Relaxed point defects in NiPt2Hf3 (C2/c)

Each is one defect in a periodic cell, named by the atoms that it adds and removes. Nearby atoms may have rearranged, and its site needn't be the most stable one. Unless it was free, the lattice is the bulk crystal's, which may come from another functional.

One Ni vacancy (Hf24Ni7Pt16), relaxed in r2SCAN:
47
Lattice="3.6422 0 9.2749 -7.2469 -5.0773 4.6705 14.4937 0 -9.341" pbc="T T T"
Hf 12.406 -1.081 -5.769
Hf 8.617 -1.096 -4.293
Hf 6.569 -3.933 -3.507
Ni 11.11 -1.609 -3.488
Pt 9.177 -3.449 -2.741
Hf 4.521 -1.096 -2.721
Hf 13.619 -1.126 -2.735
Pt 7.108 -1.627 -2.001
Ni 5.196 -3.491 -1.246
Hf 9.713 -1.06 -1.182
Hf 7.692 -3.977 -0.403
Pt 3.323 -1.643 -0.39
Pt 12.354 -1.643 -0.423
Pt 10.285 -3.44 0.318
Hf 5.905 -1.126 0.346
Hf 14.913 -1.137 0.299
Pt 1.241 -3.386 0.386
Hf 3.893 -4.011 1.146
Ni 8.39 -1.622 1.13
Pt -2.598 -3.386 1.941
Pt 6.495 -3.44 1.943
Hf 10.874 -1.126 1.915
Hf 1.866 -1.137 1.962
Hf 9.088 -3.977 2.664
Hf -0.022 -3.928 2.691
Pt 4.425 -1.643 2.684
Pt 13.456 -1.643 2.651
Hf 7.067 -1.06 3.443
Ni 2.495 -3.46 3.46
Ni 11.584 -3.491 3.507
Hf 5.001 -3.97 4.243
Hf -4.056 -3.967 4.302
Pt 0.572 -1.643 4.264
Pt 9.672 -1.627 4.262
Pt -1.478 -3.447 5.043
Pt 7.603 -3.449 5.002
Hf 3.16 -1.126 4.995
Ni 5.669 -1.609 5.749
Hf 1.143 -4.018 5.801
Pt 3.764 -3.447 6.559
Hf 6.342 -3.967 7.3
Pt 1.714 -1.643 7.338
Hf -2.716 -3.97 7.359
Hf 4.374 -1.081 8.03
Ni -0.21 -3.46 8.142
Hf 2.307 -3.928 8.91
Hf -1.607 -4.011 10.456
